Relaxed structures: Lu5Sn3O

In Lu5Sn3O, one O atom in 4 was replaced by N or P. All runs used one cell of 36 atoms, in which the atoms and the lattice relaxed.

Lu5Sn3O (Fmmm), relaxed in r2SCAN:
{"group": "Fmmm", "cell": {"a": 11.276, "b": 11.287, "c": 13.48}, "sites": [["Lu", "8e", 0.25, 0.25, 0], ["Lu", "16m", 0, 0.1501, 0.1497], ["Lu", "16n", 0.1503, 0, 0.3506], ["O", "8i", 0, 0, 0.2503], ["Sn", "8f", 0.25, 0.25, 0.25], ["Sn", "8g", 0.1469, 0, 0], ["Sn", "8h", 0, 0.1474, 0.5]]}

Lu5Sn3O (Fmmm), relaxed in PBEsol:
{"group": "Fmmm", "cell": {"a": 11.147, "b": 11.151, "c": 13.375}, "sites": [["Lu", "8e", 0.25, 0.25, 0], ["Lu", "16m", 0, 0.1516, 0.1506], ["Lu", "16n", 0.1518, 0, 0.3496], ["O", "8i", 0, 0, 0.2502], ["Sn", "8f", 0.25, 0.25, 0.25], ["Sn", "8g", 0.1449, 0, 0], ["Sn", "8h", 0, 0.1451, 0.5]]}

Lu5Sn3O (Fmmm), relaxed in HSE06:
{"group": "Fmmm", "cell": {"a": 11.36, "b": 11.366, "c": 13.515}, "sites": [["Lu", "8e", 0.25, 0.25, 0], ["Lu", "16m", 0, 0.1496, 0.3508], ["Lu", "16n", 0.1495, 0, 0.1493], ["O", "8i", 0, 0, 0.2501], ["Sn", "8f", 0.25, 0.25, 0.25], ["Sn", "8g", 0.1481, 0, 0.5], ["Sn", "8h", 0, 0.148, 0]]}

Lu5Sn3O (Fmmm), relaxed in HSE03:
{"group": "Fmmm", "cell": {"a": 11.365, "b": 11.366, "c": 13.526}, "sites": [["Lu", "8e", 0.25, 0.25, 0], ["Lu", "16m", 0, 0.1495, 0.1495], ["Lu", "16n", 0.1497, 0, 0.3507], ["O", "8i", 0, 0, 0.2502], ["Sn", "8f", 0.25, 0.25, 0.25], ["Sn", "8g", 0.1476, 0, 0], ["Sn", "8h", 0, 0.1479, 0.5]]}

N substituting for O in Lu5Sn3O (Fmmm), 1 in 4, relaxed in r2SCAN:
{"group": "Amm2", "cell": {"a": 11.277, "b": 11.289, "c": 13.525}, "sites": [["Lu", "4c", 0.1481, 0, 0.9001], ["Lu", "4c", 0.1501, 0, 0.6009], ["Lu", "4c", 0.3497, 0, 0.1008], ["Lu", "4c", 0.3502, 0, 0.3999], ["Lu", "4d", 0, 0.1476, 0.0988], ["Lu", "4d", 0, 0.15, 0.3991], ["Lu", "4e", 0.5, 0.1498, 0.6009], ["Lu", "4e", 0.5, 0.1499, 0.8995], ["Lu", "8f", 0.25, 0.25, 0.75], ["N", "2a", 0, 0, 0.9993], ["O", "2a", 0, 0, 0.4999], ["O", "2b", 0.5, 0, 0.0007], ["O", "2b", 0.5, 0, 0.5001], ["Sn", "4c", 0.148, 0, 0.2512], ["Sn", "4c", 0.3526, 0, 0.7501], ["Sn", "4d", 0, 0.1487, 0.7485], ["Sn", "4e", 0.5, 0.1472, 0.2501], ["Sn", "8f", 0.2514, 0.2494, 0.5]]}

N substituting for O in Lu5Sn3O (Fmmm), 1 in 4, relaxed in PBEsol:
{"group": "Amm2", "cell": {"a": 11.147, "b": 11.147, "c": 13.422}, "sites": [["Lu", "4c", 0.1497, 0, 0.9009], ["Lu", "4c", 0.1517, 0, 0.5997], ["Lu", "4c", 0.3481, 0, 0.0996], ["Lu", "4c", 0.3486, 0, 0.4009], ["Lu", "4d", 0, 0.1493, 0.0982], ["Lu", "4d", 0, 0.1517, 0.4003], ["Lu", "4e", 0.5, 0.1514, 0.6], ["Lu", "4e", 0.5, 0.1515, 0.9003], ["Lu", "8f", 0.25, 0.25, 0.25], ["N", "2a", 0, 0, 0.9995], ["O", "2a", 0, 0, 0.4998], ["O", "2b", 0.5, 0, 0.0006], ["O", "2b", 0.5, 0, 0.5002], ["Sn", "4c", 0.1456, 0, 0.2512], ["Sn", "4c", 0.3546, 0, 0.7501], ["Sn", "4d", 0, 0.1462, 0.7486], ["Sn", "4e", 0.5, 0.1448, 0.25], ["Sn", "8f", 0.2512, 0.2495, 0.5]]}

N substituting for O in Lu5Sn3O (Fmmm), 1 in 4, relaxed in HSE06:
{"group": "Amm2", "cell": {"a": 11.366, "b": 11.366, "c": 13.558}, "sites": [["Lu", "4c", 0.1474, 0, 0.9001], ["Lu", "4c", 0.1494, 0, 0.6011], ["Lu", "4c", 0.3504, 0, 0.101], ["Lu", "4c", 0.3509, 0, 0.3998], ["Lu", "4d", 0, 0.147, 0.0992], ["Lu", "4d", 0, 0.1492, 0.3984], ["Lu", "4e", 0.5, 0.1491, 0.6015], ["Lu", "4e", 0.5, 0.1493, 0.8989], ["Lu", "8f", 0.25, 0.2499, 0.75], ["N", "2a", 0, 0, 0.9995], ["O", "2a", 0, 0, 0.4997], ["O", "2b", 0.5, 0, 0.0007], ["O", "2b", 0.5, 0, 0.5001], ["Sn", "4c", 0.1492, 0, 0.2513], ["Sn", "4c", 0.3514, 0, 0.7502], ["Sn", "4d", 0, 0.1494, 0.7485], ["Sn", "4e", 0.5, 0.1478, 0.25], ["Sn", "8f", 0.2515, 0.2493, 0.5]]}

N substituting for O in Lu5Sn3O (Fmmm), 1 in 4, relaxed in HSE03:
{"group": "Amm2", "cell": {"a": 11.362, "b": 11.371, "c": 13.573}, "sites": [["Lu", "4c", 0.1475, 0, 0.9002], ["Lu", "4c", 0.1495, 0, 0.601], ["Lu", "4c", 0.3503, 0, 0.1009], ["Lu", "4c", 0.3507, 0, 0.3999], ["Lu", "4d", 0, 0.1471, 0.0988], ["Lu", "4d", 0, 0.1493, 0.3989], ["Lu", "4e", 0.5, 0.1492, 0.6011], ["Lu", "4e", 0.5, 0.1494, 0.8993], ["Lu", "8f", 0.25, 0.25, 0.75], ["N", "2a", 0, 0, 0.9994], ["O", "2a", 0, 0, 0.4998], ["O", "2b", 0.5, 0, 0.0007], ["O", "2b", 0.5, 0, 0.5001], ["Sn", "4c", 0.1486, 0, 0.2513], ["Sn", "4c", 0.352, 0, 0.7502], ["Sn", "4d", 0, 0.1492, 0.7485], ["Sn", "4e", 0.5, 0.1477, 0.25], ["Sn", "8f", 0.2515, 0.2493, 0.5]]}

P substituting for O in Lu5Sn3O (Fmmm), 1 in 4, relaxed in r2SCAN:
{"group": "Amm2", "cell": {"a": 11.302, "b": 11.287, "c": 13.775}, "sites": [["Lu", "4c", 0.1499, 0, 0.5996], ["Lu", "4c", 0.1709, 0, 0.8865], ["Lu", "4c", 0.3485, 0, 0.1], ["Lu", "4c", 0.3514, 0, 0.4], ["Lu", "4d", 0, 0.1524, 0.4001], ["Lu", "4d", 0, 0.1647, 0.1186], ["Lu", "4e", 0.5, 0.1491, 0.8996], ["Lu", "4e", 0.5, 0.1513, 0.5958], ["Lu", "8f", 0.2506, 0.25, 0.2503], ["O", "2a", 0, 0, 0.4989], ["O", "2b", 0.5, 0, 0.0017], ["O", "2b", 0.5, 0, 0.4979], ["P", "2a", 0, 0, 0.0001], ["Sn", "4c", 0.1496, 0, 0.2544], ["Sn", "4c", 0.36, 0, 0.7428], ["Sn", "4d", 0, 0.1403, 0.7541], ["Sn", "4e", 0.5, 0.1475, 0.2489], ["Sn", "8f", 0.2523, 0.2488, 0.4998]]}

P substituting for O in Lu5Sn3O (Fmmm), 1 in 4, relaxed in PBEsol:
{"group": "Amm2", "cell": {"a": 11.171, "b": 11.146, "c": 13.658}, "sites": [["Lu", "4c", 0.151, 0, 0.5989], ["Lu", "4c", 0.1737, 0, 0.8877], ["Lu", "4c", 0.3466, 0, 0.0991], ["Lu", "4c", 0.3497, 0, 0.4004], ["Lu", "4d", 0, 0.1543, 0.4016], ["Lu", "4d", 0, 0.1675, 0.1175], ["Lu", "4e", 0.5, 0.1503, 0.9002], ["Lu", "4e", 0.5, 0.1529, 0.5948], ["Lu", "8f", 0.2504, 0.25, 0.2504], ["O", "2a", 0, 0, 0.4989], ["O", "2b", 0.5, 0, 0.0017], ["O", "2b", 0.5, 0, 0.4977], ["P", "2a", 0, 0, 0.9999], ["Sn", "4c", 0.1466, 0, 0.2538], ["Sn", "4c", 0.3617, 0, 0.7422], ["Sn", "4d", 0, 0.138, 0.7552], ["Sn", "4e", 0.5, 0.1453, 0.2489], ["Sn", "8f", 0.2515, 0.2493, 0.4999]]}

P substituting for O in Lu5Sn3O (Fmmm), 1 in 4, relaxed in HSE06:
{"group": "Amm2", "cell": {"a": 11.385, "b": 11.362, "c": 13.825}, "sites": [["Lu", "4c", 0.1494, 0, 0.5998], ["Lu", "4c", 0.1704, 0, 0.8863], ["Lu", "4c", 0.3491, 0, 0.1003], ["Lu", "4c", 0.3519, 0, 0.3998], ["Lu", "4d", 0, 0.1518, 0.3998], ["Lu", "4d", 0, 0.1639, 0.119], ["Lu", "4e", 0.5, 0.1486, 0.8994], ["Lu", "4e", 0.5, 0.1505, 0.596], ["Lu", "8f", 0.2507, 0.2498, 0.2503], ["O", "2a", 0, 0, 0.4989], ["O", "2b", 0.5, 0, 0.0017], ["O", "2b", 0.5, 0, 0.4978], ["P", "2a", 0, 0, 0.9999], ["Sn", "4c", 0.1505, 0, 0.2545], ["Sn", "4c", 0.3593, 0, 0.7428], ["Sn", "4d", 0, 0.1409, 0.7542], ["Sn", "4e", 0.5, 0.1483, 0.2489], ["Sn", "8f", 0.2524, 0.2489, 0.4998]]}

P substituting for O in Lu5Sn3O (Fmmm), 1 in 4, relaxed in HSE03:
{"group": "Amm2", "cell": {"a": 11.383, "b": 11.365, "c": 13.84}, "sites": [["Lu", "4c", 0.1495, 0, 0.5996], ["Lu", "4c", 0.1707, 0, 0.8864], ["Lu", "4c", 0.349, 0, 0.1001], ["Lu", "4c", 0.3518, 0, 0.3999], ["Lu", "4d", 0, 0.1519, 0.4002], ["Lu", "4d", 0, 0.1643, 0.1187], ["Lu", "4e", 0.5, 0.1487, 0.8997], ["Lu", "4e", 0.5, 0.1507, 0.5958], ["Lu", "8f", 0.2507, 0.2498, 0.2503], ["O", "2a", 0, 0, 0.499], ["O", "2b", 0.5, 0, 0.0018], ["O", "2b", 0.5, 0, 0.4977], ["P", "2a", 0, 0, 0.9999], ["Sn", "4c", 0.1499, 0, 0.2544], ["Sn", "4c", 0.3597, 0, 0.7427], ["Sn", "4d", 0, 0.1406, 0.7543], ["Sn", "4e", 0.5, 0.148, 0.2489], ["Sn", "8f", 0.2524, 0.2489, 0.4998]]}
